Relaxed structures: amorphous SiO2/HfO2 with an oxide layer of 75% Nb and 25% Ti

Each slab has the added oxide between SiO2 below and HfO2 above. Learned potentials melted, quenched and relaxed it. DFT then relaxed only its middle, for up to 12 steps.

A slab (Hf24Nb6O115Si24Ti2), relaxed in r2SCAN:
171
Lattice="10.5 0 0 0 10.5 0 0 0 30" pbc="T T F"
O 10.183 8.895 5.357
O 0.717 1.18 5.58
O 9.416 6.224 5.628
O 10.373 3.712 5.706
O 7.665 4.291 5.978
O 4.187 0.811 6.075
O 5.076 3.48 6.12
Si 9.2 7.764 6.123
Si 0.645 10.102 6.052
O 7.568 8.087 6.177
O 2.205 9.547 6.208
O 2.51 2.918 6.257
Si 9.216 4.729 6.282
Si 0.905 2.618 6.383
O 4.89 8.663 6.53
Si 3.995 2.358 6.649
Si 6.223 4.49 6.726
O 5.842 6.102 6.687
Si 3.746 9.859 6.748
Si 6.169 7.696 6.986
O 10.27 10.38 7.385
O 9.73 7.758 7.658
O 9.373 4.705 7.912
O 0.59 2.769 8.003
O 4.166 2.169 8.269
O 6.368 3.982 8.253
Si 9.988 9.17 8.399
O 3.679 10.112 8.368
O 6.127 0.39 8.55
O 6.428 7.874 8.609
Si 10.389 3.931 8.924
Si 4.596 0.791 9.031
O 0.977 9.071 9.019
O 8.571 9.499 9.076
Si 7.483 0.153 9.42
O 8.335 1.509 9.481
O 0.949 4.948 9.621
Si 6.213 4.351 9.791
O 6.992 5.725 9.987
Si 6.607 7.266 10.1
O 9.61 3.464 10.255
O 4.684 4.493 10.261
O 4.451 1.002 10.619
Si 0.982 8.684 10.62
Si 8.374 2.564 10.705
O 6.93 3.266 10.745
O 1.405 7.159 10.896
O 5.203 7.535 10.868
O 7.268 10.195 10.954
Si 1.229 5.553 11.108
O 7.819 7.731 11.072
O 9.989 9.023 11.199
O 1.954 9.701 11.389
Si 8.4 9.142 11.561
O 2.562 4.843 11.684
Si 4.127 4.492 11.788
Si 4.402 1.404 12.214
O 8.606 2.015 12.221
O 0.083 5.326 12.262
O 4.422 3.023 12.402
Si 4.988 7.278 12.46
O 4.887 5.658 12.655
Si 1.791 10.415 12.832
O 3.001 0.955 12.905
O 5.571 0.6 12.988
O 0.372 0.7 12.966
O 3.654 7.988 12.991
O 8.427 9.743 13.088
O 6.142 8.093 13.249
Ti 9.198 0.945 13.51
O 1.791 6.53 13.915
O 1.74 9.294 14.016
Nb 0.002 5.879 14.115
O 9.025 6.995 14.111
Si 2.585 7.896 14.195
Nb 6.239 9.764 14.275
O 7.594 0.623 14.949
O 10.056 4.486 15.171
O 6.864 5.468 15.285
O 9.735 1.643 15.361
O 4.834 10.001 15.383
Ti 7.778 6.999 15.51
O 6.963 8.578 15.608
O 3.171 7.965 15.696
O 0.468 7.114 15.937
Si 8.74 0.55 16.119
O 9.397 9.579 16.136
O 4.914 3.088 16.151
O 2.836 0.899 16.388
O 1.456 3.416 16.607
Nb 6.166 4.352 16.722
Nb 3.337 9.629 16.691
Hf 10.007 3.244 16.938
Hf 3.163 2.743 17.145
O 8.622 7.003 17.146
Nb 10.381 8.268 17.14
O 5.035 5.688 17.169
O 8.201 4.237 17.293
O 1.412 9.406 17.372
O 8.459 1.19 17.526
O 3.749 9.425 18.421
O 6.039 3.855 18.63
O 10.394 4.584 18.62
O 0.056 2.013 18.678
O 7.165 9.213 18.722
O 3.145 4.236 18.761
O 0.011 7.157 18.816
O 2.952 1.663 18.857
Hf 8.593 5.718 18.913
O 9.991 9.816 18.983
Hf 1.327 0.424 19.136
O 6.713 6.47 19.14
O 3.182 6.817 19.081
O 6.604 1.294 19.242
Nb 8.067 0.187 19.319
Hf 4.861 5.554 19.259
Hf 1.55 5.611 19.386
O 8.369 4.083 20.212
Hf 6.525 2.871 20.427
Hf 10.158 3.024 20.427
Hf 6.708 8.139 20.442
Hf 3.462 8.367 20.437
O 1.622 9.365 20.389
Hf 3.251 2.878 20.509
Hf 10.207 8.359 20.548
O 5.128 9.317 20.641
O 1.427 4.108 20.709
O 8.696 6.849 20.729
O 4.856 4.181 20.764
O 1.344 1.52 20.893
O 8.588 1.58 20.853
O 4.941 6.843 20.924
O 8.377 9.409 20.889
O 4.844 1.705 20.997
O 1.309 6.827 20.961
O 3.195 2.745 22.575
O 6.695 2.743 22.575
O 10.201 2.747 22.576
O 3.194 7.995 22.573
O 6.698 7.991 22.571
O 10.206 7.997 22.574
O 3.196 0.218 22.774
O 6.695 0.215 22.768
O 10.197 0.218 22.773
O 3.192 5.467 22.771
O 6.694 5.465 22.768
O 10.195 5.468 22.768
Hf 1.446 1.333 23.061
Hf 4.945 1.331 23.06
Hf 8.445 1.329 23.06
Hf 1.444 6.584 23.057
Hf 4.943 6.58 23.053
Hf 8.444 6.58 23.055
Hf 3.191 3.995 24.16
Hf 6.692 3.993 24.16
Hf 10.195 3.997 24.16
Hf 3.196 9.243 24.16
Hf 6.695 9.241 24.158
Hf 10.198 9.246 24.162
O 1.445 2.703 24.533
O 4.943 2.698 24.533
O 8.441 2.698 24.531
O 4.946 7.946 24.527
O 8.446 7.948 24.527
O 1.445 7.951 24.534
O 1.441 5.145 24.587
O 4.943 5.139 24.581
O 8.443 5.141 24.582
O 1.447 10.393 24.59
O 4.947 10.388 24.585
O 8.444 10.39 24.586

A slab (Hf24Nb6O115Si24Ti2), relaxed in r2SCAN:
171
Lattice="10.5 0 0 0 10.5 0 0 0 30" pbc="T T F"
O 1.71 0.561 5.38
O 2.025 3.406 5.507
O 8.828 3.955 5.818
O 2.77 6.049 5.769
O 9.518 6.581 5.759
O 4.935 7.755 5.882
O 2.35 8.626 5.887
O 10.242 9.147 5.853
Si 1.447 2 6.1
O 10.325 1.927 6.223
Si 1.227 9.735 6.223
O 7.623 1.511 6.328
Si 3.375 7.465 6.338
O 7.717 8.217 6.434
Si 2.111 4.739 6.483
Si 9.323 7.994 6.542
Si 8.882 2.516 6.595
Si 9.522 5.212 6.602
Si 6.15 8.318 6.854
O 5.924 9.937 6.946
O 0.576 4.932 6.981
Si 6.875 0.625 7.494
O 2.175 1.933 7.558
O 3.033 4.495 7.779
O 1.116 10.161 7.812
O 8.635 5.38 7.969
O 3.365 7.484 7.963
O 9.944 7.774 8.048
O 8.842 2.826 8.193
O 5.944 7.46 8.234
O 8.086 10.448 8.339
O 5.98 1.523 8.486
Si 1.67 0.915 8.71
Si 8.258 4.146 8.945
Si 4.543 7.228 9.052
O 6.67 3.954 9.168
Si 3.331 4.443 9.36
Si 5.756 2.698 9.568
O 4.224 3.13 9.581
Si 10.359 8.013 9.604
O 2.827 0.3 9.685
O 4.185 5.792 9.733
O 0.785 1.835 9.752
Si 8.433 10.159 9.922
O 9.912 9.526 9.966
O 4.64 8.409 10.138
O 1.361 7.869 10.242
O 2.011 4.166 10.289
O 8.853 4.446 10.386
O 9.591 6.927 10.5
O 8.404 1.046 10.73
O 7.485 9.064 10.68
Si 1.363 2.813 10.957
O 6.135 2.305 11.07
Si 2.759 0.392 11.314
Si 8.764 5.805 11.268
O 7.316 6.518 11.476
O 2.508 1.923 11.728
Si 4.484 8.698 11.701
Si 1.696 8.243 11.814
Si 7.405 1.672 11.851
O 1.633 9.88 11.89
O 4.188 10.32 11.933
Si 7.269 8.084 11.964
O 0.286 3.148 12.093
O 3.229 7.838 12.182
O 5.78 8.355 12.564
O 8.216 2.805 12.657
O 9.338 5.252 12.663
O 6.768 0.529 12.756
Si 9.549 3.658 13
O 0.882 7.518 12.979
O 8.293 8.249 13.198
Ti 5.354 0.472 13.965
O 5.255 2.133 14.531
O 9.709 3.591 14.61
O 2.548 5.899 14.822
Ti 1.195 7.28 14.805
O 3.791 10.265 14.857
O 7.712 5.966 15.016
Nb 8.86 7.707 14.95
O 10.358 8.723 15.075
O 6.492 10.199 15.139
O 10.203 6.297 15.233
Nb 8.531 4.558 15.826
O 3.207 3.229 16.026
O 2.288 8.179 16.098
O 7.098 3.454 16.172
Hf 5.197 2.804 16.381
Nb 2.975 5.003 16.391
O 7.937 8.221 16.521
Nb 3.265 9.679 16.553
Nb 6.778 9.682 16.896
O 4.994 8.916 17.019
O 4.755 5.032 17.122
O 1.89 0.328 17.16
O 8.116 0.447 17.292
O 5.11 1.059 17.302
O 1.457 5.405 17.363
O 9.03 5.057 17.532
O 3.337 9.803 18.907
O 3.265 7.1 19.047
O 6.712 7.105 19.037
O 6.665 9.808 18.977
O 10.235 9.887 19.037
Hf 1.532 0.475 19.132
O 10.236 1.966 19.084
O 6.717 4.613 19.12
O 3.22 1.833 19.199
O 3.21 4.613 19.208
Hf 8.355 5.897 19.247
O 10.233 6.934 19.187
Hf 8.496 0.528 19.264
O 6.747 1.83 19.27
Hf 4.987 5.721 19.327
Hf 1.588 5.943 19.305
Hf 4.967 0.624 19.396
O 1.09 4.311 20.466
O 8.787 4.277 20.483
Hf 3.224 3.184 20.627
Hf 6.76 3.237 20.617
Hf 6.706 8.423 20.598
Hf 3.287 8.459 20.567
Hf 10.242 8.465 20.56
Nb 10.236 2.979 20.659
O 1.548 9.57 20.69
O 8.446 9.557 20.743
O 4.992 4.323 20.85
O 4.993 9.612 20.846
O 4.996 7.033 21.023
O 1.42 1.83 21.067
O 8.566 1.812 21.082
O 4.953 1.854 21.08
O 8.418 7.033 21.051
O 1.549 7.074 21.069
O 3.232 2.96 22.729
O 6.732 2.967 22.734
O 10.226 2.964 22.723
O 3.241 8.208 22.724
O 6.747 8.215 22.728
O 10.231 8.21 22.719
O 3.239 0.433 22.916
O 6.737 0.437 22.924
O 10.234 0.436 22.913
O 3.237 5.681 22.925
O 6.736 5.688 22.931
O 10.236 5.681 22.921
Hf 1.485 1.548 23.202
Hf 4.987 1.551 23.215
Hf 8.485 1.555 23.208
Hf 1.486 6.794 23.206
Hf 4.987 6.799 23.213
Hf 8.489 6.803 23.21
Hf 3.233 4.21 24.317
Hf 6.734 4.217 24.321
Hf 10.233 4.211 24.313
Hf 3.239 9.462 24.307
Hf 6.742 9.465 24.313
Hf 10.237 9.464 24.303
O 1.488 0.108 24.727
O 4.987 0.108 24.737
O 8.49 0.115 24.735
O 1.478 2.914 24.678
O 4.98 2.917 24.691
O 8.485 2.922 24.686
O 1.484 5.358 24.74
O 4.981 5.36 24.745
O 8.486 5.365 24.742
O 1.487 8.167 24.672
O 4.992 8.168 24.683
O 8.497 8.171 24.685

A slab (Hf24Nb6O115Si24Ti2), relaxed in r2SCAN:
171
Lattice="10.5 0 0 0 10.5 0 0 0 30" pbc="T T F"
O 8.546 9.016 5.371
O 9.991 1.163 5.568
O 8.214 6.169 5.601
O 1.482 3.083 5.997
O 9.409 3.753 6.014
Si 7.879 7.685 6.135
Si 9.007 10.452 6.123
O 6.736 4.058 6.197
O 7.59 0.715 6.34
O 2.165 5.665 6.28
O 6.249 7.796 6.29
Si 10.462 2.546 6.357
Si 8.198 4.75 6.444
O 4.088 3.887 6.617
O 3.49 7.952 6.583
Si 2.477 4.132 6.765
O 5.176 10.099 6.806
Si 4.969 8.501 7.028
Si 5.566 3.624 7.245
Si 2.273 7.023 7.178
O 0.841 7.789 7.227
Si 6.334 0.602 7.358
O 9.816 9.944 7.448
O 5.664 2.043 7.558
O 8.616 7.689 7.572
O 10.492 2.224 7.94
Si 10.016 8.405 7.949
O 8.33 4.993 8.061
O 2.137 4.033 8.349
O 5.89 4.426 8.644
O 4.992 8.235 8.617
O 6.987 0.029 8.723
O 2.608 6.528 8.703
Si 7.31 4.896 9.325
O 1.437 0.621 9.421
Si 0.168 1.629 9.416
Si 3.645 7.691 9.444
O 10.188 8.309 9.548
Si 1.525 4.215 9.845
O 2.78 9.011 9.761
O 9.234 1.03 9.949
Si 7.769 0.303 10.117
O 0.456 5.477 10.116
O 7.112 6.288 10.119
O 0.638 2.917 10.274
Si 2.614 0.007 10.378
O 4.078 0.769 10.417
O 7.88 3.798 10.393
O 4.178 7.008 10.762
O 8.119 9.349 10.816
O 6.682 1.125 10.976
O 2.681 4.375 10.976
Si 9.519 8.558 10.991
Si 5.191 0.978 11.622
Si 10.476 5.717 11.649
O 9.102 6.94 11.614
Si 7.313 6.479 11.712
O 2.09 0.074 11.878
Si 8.235 3.857 11.996
O 0.019 9.028 12.078
O 9.73 4.44 12.214
Si 4.503 7.177 12.333
O 6.161 7.382 12.343
Si 2.649 4.922 12.519
O 7.318 5.105 12.53
O 4.854 2.247 12.597
O 1.297 5.91 12.567
O 5.218 10.243 12.64
O 8.144 2.534 12.847
O 3.996 5.74 12.898
O 3.624 8.31 13.045
Ti 1.17 9.939 13.327
O 2.653 3.685 13.575
O 10.337 0.59 13.849
Ti 4.391 9.645 14.146
Nb 4.152 2.721 14.335
O 2.612 0.252 14.371
Nb 8.887 1.604 14.407
O 1.189 8.378 14.383
O 7.316 0.578 14.511
O 5.566 8.383 14.798
O 5.28 3.985 14.898
O 4.837 0.861 15.304
O 9.512 3.162 15.296
O 3.265 6.758 16.1
Nb 1.729 7.921 16.091
O 3.576 9.189 16.111
O 3.553 2.768 16.235
Hf 6.73 0.633 16.422
Hf 2.813 0.691 16.438
O 8.691 1.21 16.39
O 1.122 1.723 16.415
Nb 4.943 7.731 16.48
O 5.613 5.912 16.6
O 0.504 6.806 16.849
O 1.239 9.621 16.866
Nb 4.967 4.169 16.988
O 6.396 9.252 17.003
O 6.155 2.603 17.064
Nb 10.15 2.607 17.085
O 0.428 4.242 17.342
O 3.573 4.56 18.224
O 4.723 8.016 18.387
O 2.785 0.463 18.49
Hf 1.185 5.753 18.546
O 7.659 0.514 18.648
O 10.47 0.81 18.673
O 8.872 3.069 18.701
O 6.348 4.51 18.658
O 2.083 7.68 18.677
O 5.326 0.655 18.758
Hf 1.186 9.709 18.89
O 7.205 7.257 19.006
Hf 6.609 2.366 19.124
Hf 6.29 9.35 19.101
Si 6.48 5.858 19.595
O 1.186 4.016 19.691
O 10.086 6.085 19.67
O 10.049 9.084 19.951
O 4.845 2.66 20.078
Hf 3.603 7.649 20.149
Hf 9.1 0.606 20.167
Hf 3.843 0.672 20.227
Hf 3.223 3.946 20.242
O 5.042 6.11 20.249
Hf 8.841 7.523 20.299
Hf 9.771 3.788 20.368
O 4.879 9.319 20.534
O 2.465 5.906 20.621
O 2.352 9.423 20.634
O 7.662 5.619 20.727
O 7.657 9.279 20.683
O 2.508 2.149 20.784
O 7.618 2.135 20.785
O 10.231 2.073 20.949
O 3.581 0.501 22.362
O 8.834 0.503 22.371
O 3.58 4.005 22.364
O 8.83 4.006 22.371
O 3.582 7.503 22.363
O 8.833 7.502 22.37
O 1.054 0.508 22.562
O 6.306 0.51 22.562
O 1.052 4.007 22.559
O 6.305 4.009 22.562
O 1.055 7.507 22.561
O 6.306 7.509 22.564
Hf 2.168 2.259 22.847
Hf 2.169 5.757 22.847
Hf 2.17 9.257 22.847
Hf 7.42 2.259 22.854
Hf 7.42 5.758 22.856
Hf 7.421 9.259 22.855
Hf 4.833 0.507 23.948
Hf 4.833 4.007 23.948
Hf 4.833 7.507 23.949
Hf 10.085 0.507 23.954
Hf 10.085 4.007 23.953
Hf 10.085 7.507 23.953
O 3.538 2.256 24.318
O 8.79 2.259 24.327
O 3.54 5.759 24.319
O 8.791 5.759 24.329
O 3.54 9.255 24.32
O 8.792 9.255 24.328
O 0.731 2.258 24.375
O 5.979 2.258 24.375
O 0.733 5.756 24.374
O 5.98 5.757 24.376
O 0.732 9.258 24.374
O 5.98 9.26 24.375

A slab (Hf24Nb6O115Si24Ti2), relaxed in r2SCAN:
171
Lattice="10.5 0 0 0 10.5 0 0 0 30" pbc="T T F"
O 1.194 2.421 5.428
O 9.444 0.815 5.787
O 1.853 4.984 5.81
O 3.773 2.955 5.853
O 1.628 7.661 5.905
Si 2.246 3.444 6.145
O 3.962 6.274 6.132
O 5.391 8.342 6.062
O 7.312 9.922 6.086
O 5.031 0.62 6.202
Si 0.433 1.247 6.25
O 1.341 10.381 6.206
O 9.752 8.802 6.376
Si 2.404 6.354 6.5
O 6.418 5.698 6.633
Si 0.856 8.887 6.644
Si 8.786 10.09 6.639
Si 5.823 9.786 6.675
Si 4.861 2.137 6.76
O 6.269 3.005 6.772
Si 5.295 6.881 6.775
Si 6.443 4.4 7.625
O 2.088 3.343 7.744
O 0.125 1.775 7.753
O 2.34 6.485 8.13
O 1.108 8.76 8.241
O 4.353 1.982 8.311
O 5.719 9.681 8.304
O 8.699 10.322 8.254
O 5.27 7.155 8.377
O 5.158 4.375 8.62
Si 0.986 2.712 8.733
O 7.704 4.504 8.656
Si 1.553 7.498 9.143
Si 5.941 8.342 9.233
Si 4.519 3.133 9.435
O 0.121 3.906 9.38
O 7.508 8.356 9.618
Si 8.319 9.796 9.721
O 0.391 6.612 9.789
O 1.595 1.683 9.859
O 3.264 3.837 10.159
O 2.538 8.081 10.218
Si 7.83 4.51 10.336
O 7.36 0.425 10.371
Si 0.16 5.146 10.413
O 5.405 2.387 10.558
O 5.059 8.628 10.585
O 9.664 9.521 10.566
O 7.859 2.965 10.827
O 9.159 5.199 10.932
Si 6.807 1.759 11.087
O 6.787 5.417 11.244
Si 3.558 8.83 11.177
Si 1.984 1.13 11.346
O 3.103 10.402 11.321
Si 2.649 4.016 11.646
O 1.231 4.795 11.56
O 0.68 0.522 12.09
Si 10.205 9.713 12.086
O 2.452 2.482 12.163
O 3.586 5.048 12.471
O 3.44 7.913 12.534
O 6.556 1.364 12.626
O 0.586 8.426 12.602
Si 6.949 5.911 12.814
O 8.916 9.858 13.041
Si 3.962 6.485 13.14
O 5.552 6.623 13.168
O 8.014 7.076 13.312
O 7.159 4.594 13.739
O 4.018 1.17 13.831
Ti 5.823 0.996 14.227
Ti 1.072 8.081 14.345
Nb 8.304 8.613 14.444
O 3.366 6.472 14.639
O 6.802 9.831 14.636
O 2.337 9.385 14.909
O 10.137 8.831 15.041
O 6.293 2.475 15.105
O 0.724 6.439 15.061
O 1.479 1.833 15.221
Si 6.691 4.045 15.198
Nb 3.035 0.522 15.294
O 5.39 4.897 15.682
O 4.839 0.176 15.939
O 7.953 8.142 16.239
O 7.821 4.201 16.307
Nb 4.335 6.339 16.331
O 5.298 7.81 16.295
O 8.188 0.283 16.821
O 10.418 4.029 16.811
Hf 6.396 9.607 16.79
Nb 1.203 2.542 16.927
O 2.431 4.15 16.935
Hf 1.029 5.757 16.858
O 2.646 7.166 17.024
O 2.684 1.057 17.151
O 10.218 1.802 18.014
Hf 8.671 4.272 18.057
O 9.913 6.22 18.083
O 4.453 5.7 18.309
O 6.398 0.425 18.476
O 6.66 8.472 18.463
Nb 8.42 0.727 18.57
O 4.223 9.45 18.616
O 7.405 5.725 18.704
O 7.749 2.598 18.815
Hf 8.403 7.554 18.813
O 9.272 9.418 18.793
O 1.93 2.584 18.867
O 4.417 2.594 18.905
O 1.897 5.796 18.887
O 1.744 9.425 18.851
Hf 3.03 7.787 19.018
Hf 3.188 0.649 19.125
Nb 3.251 4.181 19.165
O 9.89 4.135 19.854
Hf 6.073 2.216 20.142
Hf 5.781 9.4 20.103
Hf 0.424 2.389 20.239
Hf 5.909 5.9 20.167
Hf 0.308 9.43 20.234
O 9.788 0.763 20.303
Hf 0.447 5.874 20.269
O 9.806 7.541 20.35
O 4.613 7.584 20.273
O 4.645 0.627 20.516
O 4.318 4.59 20.556
O 7.242 0.553 20.663
O 1.82 0.698 20.666
O 1.833 4.122 20.714
O 6.844 4.089 20.712
O 1.815 7.615 20.672
O 7.181 7.575 20.652
O 0.69 2.376 22.321
O 5.94 2.375 22.323
O 0.689 5.878 22.32
O 5.939 5.878 22.322
O 0.689 9.378 22.32
O 5.939 9.375 22.32
O 3.218 2.369 22.517
O 8.467 2.37 22.518
O 3.217 5.867 22.517
O 8.468 5.868 22.519
O 3.217 9.369 22.517
O 8.467 9.369 22.516
Hf 2.104 0.619 22.806
Hf 7.354 0.618 22.805
Hf 2.105 4.119 22.805
Hf 7.355 4.12 22.806
Hf 2.105 7.619 22.803
Hf 7.355 7.619 22.805
Hf 4.69 2.368 23.907
Hf 9.941 2.369 23.907
Hf 4.69 5.868 23.906
Hf 9.941 5.869 23.905
Hf 4.69 9.367 23.905
Hf 9.94 9.369 23.906
O 0.736 0.624 24.279
O 3.545 0.618 24.331
O 5.986 0.62 24.277
O 8.795 0.619 24.33
O 0.736 4.124 24.275
O 3.544 4.117 24.332
O 5.985 4.123 24.278
O 8.795 4.119 24.334
O 0.736 7.624 24.276
O 3.545 7.617 24.329
O 5.986 7.623 24.278
O 8.796 7.619 24.331

A slab (Hf24Nb6O115Si24Ti2), relaxed in r2SCAN:
171
Lattice="10.5 0 0 0 10.5 0 0 0 30" pbc="T T F"
O 4.05 3.231 5.442
O 6.595 4.036 5.514
O 1.349 4.02 5.694
O 7.47 6.649 5.705
O 6.12 1.372 5.851
O 3.249 5.728 5.925
O 5.039 7.69 5.86
Si 5.555 2.891 6.026
O 9.084 4.483 6.113
O 6.96 9.418 6.061
Si 2.902 4.169 6.174
Si 7.578 5.099 6.279
Si 6.583 7.89 6.341
O 8.576 0.774 6.533
Si 0.034 3.964 6.679
Si 3.808 7.034 6.689
Si 7.029 0.372 6.787
O 2.605 8.134 6.798
O 0.534 10.145 7.03
O 0.008 2.388 7.066
Si 9.966 0.881 7.343
O 5.448 2.96 7.633
Si 1.488 8.949 7.684
O 2.979 3.756 7.766
O 6.995 5.216 7.814
O 0.316 5.029 7.87
O 6.71 7.757 7.965
O 4.504 6.445 8.063
O 0.514 7.755 8.24
O 6.599 0.377 8.412
Si 6.077 6.374 8.532
Si 4.164 3.02 8.59
O 2.411 9.719 8.77
O 9.461 0.794 8.873
Si 0.559 6.25 8.881
O 3.743 1.508 8.998
Si 7.86 0.715 9.517
Si 3.477 0.045 9.696
O 1.875 5.955 9.726
O 9.734 6.245 9.825
O 6.379 6.25 10.047
O 4.403 3.831 10.061
O 4.858 9.732 10.077
O 7.753 2.177 10.228
O 7.412 10.14 10.687
O 2.759 0.134 11.142
O 9.395 4.035 11.257
Si 9.579 5.636 11.307
Si 1.925 6.399 11.287
O 2.201 7.981 11.257
Si 5.973 9.593 11.278
Si 8.49 2.726 11.589
Si 4.337 4.467 11.571
Si 6.678 6.556 11.584
O 0.382 9.907 11.681
O 3.172 5.554 11.833
O 6.187 8.064 11.813
Si 1.918 9.451 11.874
O 0.508 6.028 12.027
O 8.233 6.294 11.957
O 9.471 1.573 12.136
O 5.724 5.28 12.079
O 5.427 10.36 12.602
O 7.398 3.101 12.695
Si 10.171 0.313 12.828
O 4.319 3.506 12.882
O 2.283 9.287 13.427
O 9.12 9.786 13.523
O 3.53 1.3 13.842
Hf 6.306 4.176 13.912
O 0.739 0.792 13.971
O 1.607 3.968 14.048
Si 4.88 0.33 14.057
O 6.613 6.141 14.202
Nb 3.11 3.095 14.661
O 6.094 1.069 14.825
Nb 2.182 10.402 15.009
O 9.694 5.642 15.07
Si 9.314 9.36 15.072
O 4.077 9.834 15.083
O 4.857 3.797 15.299
O 8.371 8.092 15.421
O 0.378 8.924 15.366
O 7.589 4.245 15.487
Ti 0.708 4.826 15.524
Nb 7.81 6.308 15.681
O 8.837 0.124 15.935
O 2.341 1.727 15.916
O 1.542 6.363 16.218
Ti 7.15 0.717 16.347
O 2.679 4.116 16.336
O 0.05 3.585 16.735
O 6.097 6.425 16.877
O 1.987 9.806 16.893
Nb 1.163 7.97 17.02
O 7.316 2.257 17.163
Hf 4.658 4.722 17.194
Hf 8.562 3.796 17.312
O 6.293 9.973 17.32
O 8.424 5.819 17.461
Hf 1.969 2.61 17.913
O 10.309 8.055 18.152
O 3.953 3.314 18.366
O 6.485 4.427 18.372
O 4.058 5.992 18.551
O 2.38 8.099 18.606
O 8.369 0.456 18.728
O 3.124 0.985 18.746
O 0.588 1.248 18.657
O 7.891 7.938 18.797
Nb 6.546 6.507 18.882
Nb 7.04 9.736 19.092
Hf 1.727 10.083 19.069
O 1.591 4.122 19.178
O 9.011 3.863 19.266
O 5.509 8.05 19.396
O 5.787 0.075 20.111
Hf 3.683 7.61 20.113
Hf 3.75 4.344 20.206
Hf 9.474 7.856 20.247
Hf 7.027 3.983 20.312
O 0.161 9.631 20.318
Hf 9.551 0.986 20.361
Hf 4.238 1.206 20.427
O 5.509 5.559 20.434
O 5.343 2.898 20.487
Hf 0.069 4.311 20.478
O 7.867 6.022 20.488
O 0.092 6.322 20.529
O 3.007 9.576 20.66
O 8.112 9.47 20.832
O 7.921 2.303 20.897
O 2.838 2.612 20.893
O 2.773 6.016 20.869
O 0.165 2.429 21.014
O 9.252 0.777 22.446
O 9.25 4.274 22.448
O 3.998 7.771 22.447
O 9.248 7.772 22.441
O 4.003 0.777 22.452
O 4.001 4.273 22.453
O 1.473 0.776 22.646
O 6.72 0.772 22.643
O 1.47 4.274 22.647
O 6.72 4.271 22.645
O 1.467 7.774 22.636
O 6.718 7.773 22.635
Hf 2.587 2.526 22.937
Hf 7.836 2.523 22.93
Hf 2.584 6.025 22.931
Hf 7.834 6.023 22.924
Hf 2.584 9.523 22.928
Hf 7.834 9.522 22.923
Hf 5.249 0.77 24.037
Hf 10.498 0.772 24.034
Hf 5.248 4.272 24.038
Hf 10.495 4.274 24.036
Hf 5.247 7.771 24.031
Hf 10.495 7.773 24.028
O 3.95 2.526 24.417
O 9.199 2.526 24.408
O 3.948 6.026 24.408
O 9.197 6.029 24.404
O 3.95 9.521 24.403
O 9.199 9.524 24.398
O 1.141 2.524 24.46
O 6.393 2.52 24.457
O 1.14 6.026 24.454
O 6.392 6.024 24.452
O 1.142 9.52 24.453
O 6.394 9.519 24.453
